Relaxed crystal structures

VMo (Imma), relaxed in r2SCAN:
{"group": "Imma", "cell": {"a": 3.067, "b": 4.261, "c": 8.789}, "sites": [["V", "4e", 0, 0.25, 0.1227], ["Mo", "4e", 0, 0.25, 0.6262]]}
